Relaxed structures: amorphous Hf60Zr25Si15 oxide

A learned potential made each cell by melting and quenching, and DFT then relaxed it at 0 K.

A cell of the glass, with its volume free (Hf20O66Si5Zr8), relaxed in r2SCAN+rVV10:
99
Lattice="10.6705 0 0 0 10.6705 0 0 0 10.6705" pbc="T T T"
O 9.814 0.97 0.034
Si 6.645 2.812 0.001
O 3.963 7.881 0.024
Hf 3.315 1.753 0.079
O 8.497 5.23 0.381
O 3.488 10.375 0.47
Si 10.593 2.271 0.651
O 1.453 1.77 0.769
Hf 7.339 10.298 0.938
Hf 2.361 8.723 0.999
Hf 5.568 7.169 1.158
O 0.378 9.445 1.154
O 6.785 3.321 1.56
Si 0.81 5.863 1.626
O 3.834 2.711 1.833
O 1.469 4.364 1.809
O 9.68 2.789 1.89
O 6.268 8.919 1.925
O 5.874 0.664 1.973
O 1.751 7.1 2.248
Zr 8.306 4.883 2.279
O 10.055 5.898 2.363
O 8.845 10.364 2.383
Si 2.709 3.674 2.611
O 6.58 6.07 2.596
Si 10.405 9.928 2.587
O 2.592 9.708 2.802
O 3.629 4.947 2.961
O 4.319 7.689 2.959
O 0.378 0.672 3.113
Hf 5.676 2.355 3.121
Hf 4.877 9.824 3.177
Zr 9.3 1.81 3.733
O 2.195 2.707 3.773
O 0.103 8.845 3.758
O 4.35 1.046 3.986
Hf 4.987 5.867 4.02
O 7.282 1.525 4.104
O 8.902 3.897 4.059
O 6.133 4.042 4.232
Hf 2.181 8.01 4.172
Zr 2.237 0.734 4.258
O 6.042 9.578 4.758
O 3.417 9.469 4.97
O 10.599 2.483 5.141
O 1.004 5.164 5.073
O 9.083 0.153 5.216
O 3.416 6.857 5.319
O 9.401 7.09 5.42
O 5.999 6.885 5.509
O 4.269 4.585 5.564
Zr 9.916 4.387 5.749
O 0.909 10.624 5.731
Hf 10.063 9.073 5.796
Hf 7.168 0.241 5.875
O 1.192 7.971 5.958
O 2.703 1.574 6.132
Zr 4.747 8.449 6.244
Zr 2.483 4.995 6.311
O 6.202 2.03 6.432
Hf 6.047 4.017 6.378
O 7.955 4.861 6.383
Hf 7.786 6.88 6.415
O 7.909 8.98 6.576
Zr 0.692 1.696 6.835
O 5.32 10.349 7.098
Hf 4.316 1.42 7.185
O 9.549 2.939 7.358
O 1.474 3.554 7.396
O 4.412 3.348 7.674
O 3.211 8.627 7.662
O 0.384 5.905 7.772
Hf 1.41 7.692 7.936
O 10.423 8.9 7.921
O 7.908 0.426 7.959
O 5.943 5.308 8.016
O 5.642 8.114 8.109
O 2.848 5.816 8.307
O 8.271 7.099 8.339
O 0.018 0.813 8.475
Hf 7.396 9.038 8.662
O 3.516 0.759 8.885
Hf 8.846 1.914 8.937
Hf 1.031 4.637 9.224
Hf 4.338 4.646 9.204
Hf 4.245 9.437 9.272
O 7.47 3.523 9.422
Zr 7.344 5.785 9.574
O 1.65 8.85 9.721
Hf 10.553 9.929 9.765
O 2.684 3.627 9.903
O 6.058 9.986 9.925
O 10.412 3.293 10.029
O 5.103 2.742 10.183
O 8.693 9.407 10.2
O 6.918 7.57 10.445
O 7.428 1.408 10.573
O 5.485 5.43 10.653
O 0.881 6.079 10.669

A cell of the glass, with its volume free (Hf20O68Si5Zr9), relaxed in r2SCAN+rVV10:
102
Lattice="10.6841 0 0 0 10.6841 0 0 0 10.6841" pbc="T T T"
Zr 5.473 6.534 0.045
O 7.289 5.528 0.148
O 0.825 8.473 0.202
Zr 2.566 4.342 0.422
O 5.588 0.014 0.567
O 8.709 9.509 0.575
O 0.445 0.348 0.678
O 3.991 8.055 0.743
Hf 7.221 1.575 0.851
Hf 4.001 1.285 1.011
O 4.52 5.018 1.005
O 8.926 2.497 1.114
O 0.465 4.506 1.058
Hf 0.124 2.193 1.449
O 5.612 2.564 1.545
O 2.483 2.533 1.719
Hf 2.334 7.486 1.735
Hf 6.912 9.162 1.688
O 0.149 6.929 1.823
Zr 10.343 9.432 2.015
O 6.05 7.295 2.259
O 2.5 5.411 2.447
O 7.377 0.382 2.464
Hf 5.43 4.298 2.714
O 1.656 9.178 2.652
O 8.466 8.482 2.767
O 10.045 0.666 2.867
O 7.249 4.647 3
O 3.889 0.888 3.127
Zr 0.451 5.238 3.056
O 5.341 9.338 3.222
O 0.676 3.08 3.283
O 3.5 7.653 3.614
Si 5.185 7.565 3.684
Hf 2.605 2.565 3.831
O 9.39 5.86 3.877
O 4.987 5.877 4.034
Si 4.573 10.467 4.102
Zr 8.49 0.982 4.167
O 1.269 6.715 4.23
O 4.403 3.364 4.254
O 10.415 9.003 4.295
O 6.971 2.376 4.427
O 9.285 2.919 4.35
Hf 8.836 7.681 4.567
Hf 1.694 8.644 4.709
Zr 8.045 4.445 4.812
Hf 3.099 5.869 4.937
O 1.902 4.234 5.013
O 3.391 9.875 5.047
O 8.082 9.72 5.187
O 5.583 0.328 5.259
O 1.856 1.542 5.295
O 5.756 7.929 5.251
Zr 0.196 2.829 5.604
O 7.788 6.35 5.797
O 9.825 1.036 5.853
Zr 5.653 2.462 5.902
O 6.366 4.309 6.115
O 2.518 7.41 6.229
O 9.819 4.555 6.26
O 1.228 9.761 6.393
O 9.755 7.825 6.46
Hf 6.462 9.463 6.551
Hf 9.889 9.869 6.628
O 4.08 5.664 6.767
O 3.947 1.876 6.99
Hf 3.004 10.534 7.027
Hf 6.089 6.116 7.084
O 6.957 1.846 7.321
Hf 9.596 6.113 7.542
O 0.886 3.175 7.599
O 8.035 10.112 7.614
O 6.853 7.905 7.797
O 4.901 10.014 7.841
O 7.831 5.226 8.122
Hf 2.747 6.711 8.158
O 1.967 0.848 8.399
Zr 2.796 2.748 8.398
O 0.749 6.608 8.375
O 9.385 2.223 8.514
O 2.653 8.984 8.607
Si 7.814 1.85 8.662
O 10.205 9.779 8.667
Si 10.589 3.235 8.92
O 2.733 4.696 8.974
O 5.62 5.15 9.003
O 4.497 7.321 9.053
O 10.054 4.717 9.271
Hf 8.262 9.031 9.34
O 9.184 7.259 9.419
Si 7.12 4.685 9.476
O 7.62 0.645 9.729
O 7.207 3.062 9.673
Hf 1.192 10.088 9.746
Hf 4.474 9.289 9.81
O 0.926 2.712 10.088
O 3.715 2.601 10.177
O 6.466 8.454 10.429
Hf 0.066 6.402 10.472
O 2.124 6.332 10.645
O 3.087 10.534 10.657

A cell of the glass, with its volume free (Hf20O66Si5Zr8), relaxed in r2SCAN+rVV10:
99
Lattice="10.8178 0 0 0 10.8178 0 0 0 10.8178" pbc="T T T"
Hf 1.857 0.141 0.304
O 8.831 7.441 0.305
Hf 9.807 3.19 0.417
Zr 7.545 0.71 0.499
Si 8.109 5.979 0.464
O 9.015 9.965 0.472
Hf 4.742 2.706 0.823
O 3.383 7.207 0.833
O 0.73 9.149 0.831
O 6.03 9.654 0.844
O 9.155 4.93 1.047
O 3.243 9.685 1.049
Hf 4.942 5.901 1.138
O 2.646 3.73 1.184
O 8.353 2.286 1.494
O 6.932 6.542 1.551
O 0.614 1.027 1.686
O 3.302 1.293 1.681
Hf 7.713 8.611 1.703
O 5.967 1.343 1.943
O 5.443 4.021 2.145
O 0.053 3.534 2.208
Hf 2.224 8.087 2.336
Hf 10.284 10.231 2.267
O 8.071 10.749 2.421
Zr 4.623 10.588 2.462
Hf 1.816 2.508 2.753
O 9.359 8.528 2.896
O 4.371 6.045 3.117
O 3.981 8.692 3.202
O 1.34 9.695 3.239
Hf 7.573 1.791 3.487
O 6.803 8.623 3.529
O 1.254 6.945 3.623
Si 10.227 3.934 3.709
O 3.327 3.112 3.904
O 9.121 2.843 4.077
Hf 4.959 4.23 4.126
O 9.637 5.383 4.076
Hf 5.264 7.487 4.247
O 9.999 10.811 4.198
O 4.764 0.317 4.313
O 1.749 1.298 4.485
O 6.279 2.853 4.543
O 0.842 3.72 4.475
Hf 8.601 9.33 4.777
O 7.54 0.359 4.865
O 6.166 5.741 4.99
Hf 10.755 6.778 5.142
Hf 0.94 10.341 5.12
O 8.601 7.364 5.215
O 3.632 7.038 5.539
O 10.539 8.745 5.575
O 5.362 8.831 5.748
Hf 2.116 2.816 5.832
O 3.542 4.367 5.985
Zr 5.901 10.806 5.952
Hf 7.932 5.728 6.062
O 2.287 9.361 6.385
Si 3.15 5.834 6.521
O 7.555 9.474 6.615
O 9.866 5.658 6.716
O 1.543 6.05 6.678
O 0.648 0.637 6.919
Zr 4.017 8.414 7.15
O 8.983 2.046 7.253
O 0.795 3.369 7.314
O 4.282 10.593 7.349
O 2.927 1.776 7.378
O 6.373 1.228 7.535
O 7.416 4.461 7.513
O 7.054 6.947 7.528
O 4.077 6.269 7.819
Si 7.235 8.54 7.925
Hf 2.24 10.627 7.97
Hf 10.572 1.934 8.308
O 5.374 3.45 8.268
Hf 0.272 5.266 8.294
Zr 7.513 2.674 8.383
Hf 4.588 1.593 8.551
O 5.744 8.899 8.553
Zr 5.806 5.365 8.801
O 2.97 8.717 8.905
O 8.489 8.899 8.868
O 0.015 7.074 9.138
O 9.896 3.886 9.25
O 0.658 10.619 9.413
O 1.799 4.829 9.599
O 3.385 0.244 9.713
O 8.864 1.694 9.894
O 3.455 2.658 9.947
Zr 10.158 8.691 9.937
O 7.456 5.258 10.004
O 6.036 1.746 10.206
O 5.437 6.99 10.234
O 0.924 2.416 10.356
Si 2.183 3.529 10.418
Zr 4.389 8.682 10.357
O 4.952 4.508 10.566

A cell of the glass, with its volume free (Hf20O66Si5Zr8), relaxed in r2SCAN+rVV10:
99
Lattice="10.5746 0 0 0 10.5746 0 0 0 10.5746" pbc="T T T"
O 0.519 8.198 0.227
O 5.903 0.14 0.272
O 2.939 0.618 0.271
Hf 3.862 3.901 0.406
Hf 2.796 7.42 0.416
Hf 7.538 9.487 0.423
Hf 8.212 4.555 0.516
O 4.757 7.278 0.596
O 7.095 6.244 0.672
Zr 1.3 10.135 0.7
Hf 0.767 4.427 0.992
O 8.814 0.314 1.15
O 4.86 2.511 1.455
O 9.66 5.441 1.619
O 2.109 5.924 1.657
Hf 4.48 0.516 1.762
O 2.446 8.86 1.956
O 2.529 3.629 2.121
O 7.213 8.506 2.092
O 7.72 3.681 2.228
O 4.944 4.909 2.224
O 0.491 0.659 2.302
Hf 5.937 6.862 2.275
O 0.001 3.361 2.519
Si 9.506 0.241 2.64
O 2.966 1.001 2.994
O 6.038 1.103 3.05
Hf 5.96 3.142 3.065
O 9.64 9.259 3.072
O 4.702 9.56 3.179
O 7.582 6.148 3.301
Zr 1.533 2.221 3.398
Hf 3.152 5.203 3.44
O 4.222 7.02 3.44
Hf 9.161 4.62 3.563
O 8.908 1.127 3.837
Hf 8.501 7.863 3.901
Hf 3.045 8.581 3.951
O 9.95 6.369 4.278
O 4.568 3.571 4.488
O 1.956 3.974 4.537
O 2 6.876 4.48
O 7.423 3.829 4.684
O 6.736 8.54 4.677
Hf 5.856 10.459 4.691
O 9.93 3.474 5.185
O 1.046 1.475 5.324
O 4.247 0.672 5.437
O 5.977 6.007 5.376
O 6.701 1.582 5.458
O 1.289 9.325 5.591
Hf 8.642 2.002 5.662
O 9.179 8.24 5.831
Si 6.942 4.837 5.906
Zr 0.454 7.167 5.882
O 4.003 8.69 5.852
Si 0.63 0.174 6.192
Hf 4.717 2.405 6.201
Zr 5.742 7.706 6.329
Hf 1.424 3.613 6.428
O 9.587 0.273 6.527
O 8.346 5.273 6.542
O 0.391 5.374 6.84
O 5.978 4.035 6.947
O 6.517 9.689 6.938
O 2.919 2.361 7.139
O 3.013 4.805 7.071
O 2.164 7.236 7.298
O 1.405 0.202 7.629
Zr 2.694 9.207 7.575
O 8.414 2.722 7.721
O 7.239 7.305 7.675
Hf 8.441 8.954 7.655
O 5.875 1.694 7.8
O 0.34 2.869 7.991
Si 3.114 6.094 7.998
O 4.616 6.839 7.995
O 10.403 8.2 8.05
Zr 9.511 4.613 8.063
O 3.893 0.03 8.325
Hf 5.79 10.553 8.758
Hf 6.254 3.333 8.875
O 8.094 0.032 9.005
Zr 2.385 1.727 9.041
O 7.653 5.015 9.083
Zr 9.268 1.747 9.379
O 4.3 2.602 9.501
O 10.253 5.98 9.538
Hf 6.246 6.654 9.452
O 6.242 8.687 9.527
O 2.741 5.906 9.58
Si 10.206 7.595 9.588
O 2.555 8.803 9.565
O 8.682 8.181 9.796
O 0.473 0.85 9.929
O 5.272 4.858 9.866
O 7.518 2.62 10.249
O 1.984 3.372 10.242
O 9.845 3.592 10.237

A cell of the glass, with its volume free (Hf20O68Si5Zr9), relaxed in r2SCAN+rVV10:
102
Lattice="10.8452 0 0 0 10.8452 0 0 0 10.8452" pbc="T T T"
O 5.056 7.851 0.055
Hf 8.377 1.211 0.204
O 1.739 1.383 0.368
O 10.208 1.949 0.835
O 0.124 7.042 0.909
Hf 1.859 8.381 0.901
O 4.148 3.074 0.951
O 9.452 4.915 1.138
O 1.379 4.245 1.223
O 7.545 7.098 1.197
Zr 5 9.564 1.257
O 5.382 5.58 1.401
O 9.167 10.531 1.357
Hf 0.348 0.35 1.561
O 7.925 2.68 1.57
Zr 3.396 4.755 1.554
Hf 9.38 8.532 1.657
O 0.43 9.206 2.121
Si 8.718 3.901 2.224
O 3.07 9.494 2.233
O 2.331 6.882 2.288
Hf 0.308 5.567 2.385
O 6.052 10.42 2.688
Zr 6.409 6.432 2.891
O 9.674 6.974 3.014
O 5.034 8.009 3.045
O 10.107 3.734 3.164
O 7.679 4.76 3.177
O 0.172 0.751 3.533
O 3.492 4.591 3.515
O 9.336 9.29 3.836
Hf 3.072 8.231 3.853
O 7.455 7.922 3.966
O 0.813 5.787 4.278
Si 9.088 7.66 4.392
Zr 6.141 9.533 4.42
Hf 10.537 2.345 4.683
O 8.427 2.795 4.782
O 5.961 5.741 4.812
O 1.528 3.113 5.039
Zr 2.385 4.989 5.072
O 1.68 9.117 5.06
O 4.187 9.592 5.084
O 8.745 6.18 5.202
Hf 10.67 10.016 5.201
Hf 7.551 4.567 5.342
O 3.557 6.788 5.263
O 6.827 0.262 5.384
O 6.17 2.747 5.51
O 9.295 0.808 5.628
O 10.199 7.947 5.636
Si 7.673 1.594 5.675
O 1.223 0.644 5.981
O 6.293 8.134 6.304
O 3.647 3.738 6.453
Hf 5.117 6.519 6.523
Hf 2.789 10.196 6.544
Si 5.182 3.283 6.687
O 10.592 2.728 6.756
Hf 10.002 6.264 6.879
Hf 1.763 2.491 7.038
O 1.099 5.323 6.961
O 6.046 4.687 7.077
O 8.668 4.67 7.134
O 10.214 10.066 7.246
O 7.843 1.956 7.303
O 3.057 1.051 7.578
O 8.566 7.635 7.739
Hf 9.721 1.175 7.804
Si 7.112 8.315 7.753
O 3.57 6.641 7.864
O 5.329 2.399 8.012
O 4.42 9.8 8.058
O 1.857 9.474 8.21
O 7.103 9.853 8.169
O 10.831 7.059 8.637
O 6.031 7.306 8.599
Hf 7.602 3.654 8.738
O 0.743 1.47 8.774
O 2.286 3.449 8.901
Zr 1.944 5.656 8.864
Hf 5.848 0.405 8.97
Zr 10.453 9.177 9.021
Zr 3.933 8.21 9.195
O 9.331 2.762 9.446
O 9.308 0.099 9.506
Hf 2.368 0.28 9.56
O 0.237 4.847 9.738
O 8.051 5.492 9.658
O 6.95 1.932 9.797
O 5.943 4.387 9.765
O 4.151 1.129 9.907
Zr 4.268 3.23 9.87
O 2.209 7.367 10.021
O 3.474 5.159 10.27
Hf 9.746 6.241 10.318
Hf 0.514 2.931 10.373
O 9.253 8.275 10.438
Hf 6.314 6.247 10.562
O 3.323 9.615 10.645
O 0.78 9.903 10.576
O 6.265 10.48 10.77

A cell of the glass, with its volume free (Hf20O66Si5Zr8), relaxed in r2SCAN+rVV10:
99
Lattice="10.8788 0 0 0 10.8788 0 0 0 10.8788" pbc="T T T"
O 4.137 7.529 0.096
O 9.55 0.388 0.175
O 1.091 1.427 0.43
O 8.28 2.79 0.6
O 1.637 6.525 0.615
O 5.811 0.29 0.837
O 0.26 3.812 0.941
O 1.109 9.168 1.135
Hf 7.742 10.277 1.095
O 5.703 3.145 1.188
O 6.464 8.276 1.189
O 2.799 4.045 1.313
Hf 10.065 2.067 1.367
Hf 2.88 7.925 1.549
Hf 1.779 0.197 1.747
O 10.241 6.471 1.668
O 7.636 4.987 1.831
O 9.04 9.069 1.927
O 3.465 9.834 1.864
O 3.432 1.479 2.097
Zr 1.271 5.183 2.23
O 8.268 0.935 2.405
Hf 10.698 8.315 2.464
Hf 4.882 0.201 2.699
Zr 7.305 2.98 2.736
O 0.281 0.981 2.859
O 9.366 3.213 2.909
Zr 4.029 3.435 2.91
O 6.653 9.962 2.895
O 4.228 7.344 2.969
Hf 9.073 5.588 3.089
O 1.666 7.186 3.222
Zr 6.084 8.018 3.447
O 6.106 1.55 3.712
O 2.85 4.932 3.66
O 5.698 4.235 3.752
O 10.861 4.8 3.847
O 0.865 9.576 3.817
O 7.652 6.825 3.924
O 10.085 7.364 4.268
O 4.594 10.02 4.388
Zr 7.578 0.07 4.533
O 3.373 2.442 4.504
O 8.108 4.298 4.533
Hf 10.853 0.241 4.811
Hf 3.371 6.498 4.806
O 9.197 1.43 4.907
O 9.283 9.822 4.923
Hf 9.878 3.327 5.06
O 5.371 6.746 5.114
O 6.889 9.028 5.101
O 0.894 1.973 5.41
Hf 0.819 8.098 5.35
O 2.877 8.511 5.499
Zr 6.483 5.117 5.61
Zr 8.484 7.931 5.648
Si 2.526 1.976 5.774
Si 3.759 9.884 5.775
O 2.919 0.394 5.994
O 1.545 6.371 5.969
O 3.655 5.288 6.498
O 0.723 9.963 6.487
O 7.123 0.428 6.587
O 5.784 3.314 6.575
O 10.871 4.165 6.618
O 8.087 6.133 6.6
O 8.585 3.182 6.794
O 10.253 8.039 6.893
O 2.729 2.978 7.036
O 4.672 9.616 7.065
Hf 1.719 4.857 7.347
O 7.745 8.528 7.509
Hf 7.035 2.131 7.616
O 5.917 5.668 7.759
Si 10.857 9.292 7.805
Hf 4.567 4.257 7.986
Hf 6.338 9.867 8.057
Hf 9.815 3.776 8.341
O 9.95 10.473 8.411
Hf 7.526 6.762 8.582
O 5.809 0.863 8.778
O 0.274 5.538 8.772
O 8.699 1.836 8.917
O 0.821 8.552 8.967
O 0.515 2.912 9.055
O 2.874 4.593 9.091
O 5.991 3.33 9.341
O 8.362 4.821 9.278
O 6.067 8.294 9.354
Si 9.046 0.349 9.514
O 9.094 7.34 9.778
O 7.703 10.336 9.783
O 3.392 1.981 10.05
Zr 0.106 7.02 10.074
O 6.385 6.152 10.432
Hf 5.208 1.765 10.504
Hf 1.884 3.209 10.481
Si 5.716 7.603 10.794
Hf 7.171 4.328 10.855
